Relaxed point defects in GaAl7O12 (R-3)

Each is one defect in a periodic cell, named by the atoms that it adds and removes. Nearby atoms may have rearranged, and its site needn't be the most stable one. Unless it was free, the lattice is the bulk crystal's, which may come from another functional.

Cr in place of one Ga atom (Al28CrGa3O48, atomic moments summing to 2.7 μB), loosely relaxed in r2SCAN:
80
Lattice="-4.7878 -8.2928 0 -9.5756 0 0 0 -5.5285 -8.7039" pbc="T T T"
Al -11.955 -12.446 -8.465
Al -7.194 -12.432 -8.466
Al -9.586 -8.316 -8.465
Al -4.791 -8.3 -8.474
O -8.853 -12.363 -7.646
O -13.606 -12.271 -7.644
O -6.258 -11.067 -7.598
O -11.066 -11.043 -7.646
O -8.815 -9.786 -7.647
O -4.065 -9.783 -7.618
O -11.237 -8.186 -7.598
O -6.438 -8.187 -7.618
O -8.61 -6.973 -7.644
O -3.868 -6.929 -7.618
O -1.73 -5.655 -7.645
O -6.453 -5.646 -7.599
Al -11.987 -9.677 -6.777
Al -7.173 -9.673 -6.777
Al -4.788 -5.551 -6.777
Cr -9.579 -5.536 -6.741
Al -4.791 -11.05 -6.287
Al -7.169 -6.926 -6.287
Al -2.41 -6.928 -6.287
Ga -9.577 -11.065 -6.228
O -12.702 -10.957 -5.457
O -7.922 -8.415 -5.458
O -3.322 -5.532 -5.458
O -7.858 -10.95 -5.413
O -5.714 -9.672 -5.441
O -10.538 -9.634 -5.414
O -3.142 -8.417 -5.441
O -10.344 -6.818 -5.402
O -5.515 -6.817 -5.44
O -8.085 -5.56 -5.402
O -5.549 -4.321 -5.413
O -0.73 -4.234 -5.402
Al -9.567 -8.288 -4.581
Al -4.791 -8.301 -4.583
Al -7.201 -4.152 -4.581
Al -2.391 -4.171 -4.581
Al -11.986 -9.662 -4.117
Al -7.16 -9.68 -4.117
Al -4.8 -5.559 -4.117
Al -9.578 -5.536 -4.089
O -13.641 -9.599 -3.294
O -8.816 -9.517 -3.288
O -6.279 -8.279 -3.294
O -8.851 -7.021 -3.262
O -4.027 -7.022 -3.295
O -11.228 -5.423 -3.261
O -8.656 -4.163 -3.261
O -3.832 -4.206 -3.287
O -6.512 -2.885 -3.289
O -11.042 -8.302 -3.248
O -6.451 -5.42 -3.248
O -1.666 -2.885 -3.249
Ga -4.79 -2.772 -2.477
Al -11.963 -6.912 -2.421
Al -7.195 -6.913 -2.421
Al -9.578 -2.783 -2.421
Al -9.579 -8.287 -1.922
Ga -4.79 -8.301 -1.869
Al -7.196 -4.163 -1.922
Al -2.383 -4.16 -1.922
O -12.642 -8.186 -1.066
O -7.913 -8.193 -1.104
O -10.5 -6.907 -1.091
O -5.753 -6.866 -1.068
O -7.932 -5.651 -1.09
O -3.135 -5.652 -1.105
O -10.304 -4.055 -1.089
O -5.554 -4.049 -1.058
O -8.112 -2.768 -1.105
O -3.303 -2.795 -1.058
O -0.764 -1.56 -1.067
O -5.513 -1.474 -1.058
Al -9.579 -5.537 -0.233
Al -4.784 -5.516 -0.237
Al -7.17 -1.407 -0.237
Al -2.418 -1.395 -0.237

Cr in place of one Ga atom (Al28CrGa3O48, charge +2, atomic moments summing to 0.9 μB), loosely relaxed in r2SCAN:
80
Lattice="-4.7878 -8.2928 0 -9.5756 0 0 0 -5.5285 -8.7039" pbc="T T T"
Al -11.915 -12.454 -8.489
Al -7.192 -12.382 -8.501
Al -9.632 -8.354 -8.518
Al -4.789 -8.3 -8.483
O -8.832 -12.351 -7.658
O -11.064 -11.049 -7.656
O -8.824 -9.761 -7.659
O -13.628 -12.396 -7.623
O -6.24 -11.054 -7.601
O -4.068 -9.813 -7.63
O -11.244 -8.168 -7.609
O -6.476 -8.146 -7.631
O -3.833 -6.911 -7.633
O -8.759 -6.838 -7.616
O -6.46 -5.662 -7.601
O -1.6 -5.588 -7.586
Al -11.98 -9.689 -6.784
Al -7.189 -9.657 -6.788
Cr -9.57 -5.547 -6.773
Al -4.765 -5.527 -6.787
Al -4.812 -10.996 -6.271
Al -2.434 -6.961 -6.274
Ga -9.574 -11.055 -6.23
Al -7.092 -6.915 -6.247
O -12.712 -10.967 -5.484
O -7.93 -8.374 -5.492
O -3.291 -5.525 -5.489
O -7.847 -10.936 -5.427
O -10.538 -9.621 -5.428
O -5.723 -9.643 -5.448
O -3.143 -8.428 -5.447
O -10.326 -6.775 -5.449
O -5.476 -6.805 -5.441
O -8.109 -5.55 -5.436
O -5.542 -4.319 -5.428
O -0.694 -4.262 -5.444
Al -9.554 -8.289 -4.586
Al -4.78 -8.296 -4.573
Al -2.396 -4.166 -4.59
Al -7.189 -4.129 -4.589
Al -7.15 -9.676 -4.12
Al -11.978 -9.65 -4.119
Al -4.795 -5.552 -4.116
Al -9.565 -5.528 -4.045
O -13.637 -9.591 -3.297
O -8.798 -9.505 -3.296
O -11.027 -8.287 -3.269
O -6.273 -8.269 -3.302
O -8.839 -7.016 -3.271
O -4.017 -7.018 -3.297
O -11.223 -5.424 -3.275
O -6.455 -5.409 -3.272
O -3.824 -4.208 -3.295
O -8.65 -4.148 -3.27
O -6.513 -2.87 -3.293
O -1.656 -2.889 -3.274
Ga -4.783 -2.766 -2.502
Al -11.955 -6.914 -2.436
Al -7.179 -6.899 -2.44
Al -9.58 -2.771 -2.448
Al -9.552 -8.277 -1.933
Ga -4.787 -8.292 -1.88
Al -2.387 -4.175 -1.934
Al -7.2 -4.143 -1.93
O -12.64 -8.198 -1.055
O -7.88 -8.185 -1.082
O -10.491 -6.91 -1.1
O -5.741 -6.853 -1.068
O -3.139 -5.673 -1.087
O -7.927 -5.636 -1.104
O -10.307 -4.054 -1.109
O -5.567 -4.025 -1.063
O -3.309 -2.819 -1.072
O -8.127 -2.735 -1.083
O -5.476 -1.464 -1.072
O -0.778 -1.542 -1.056
Al -4.801 -5.484 -0.273
Al -7.108 -1.399 -0.294
Al -2.446 -1.432 -0.284
Al -9.575 -5.536 -0.245
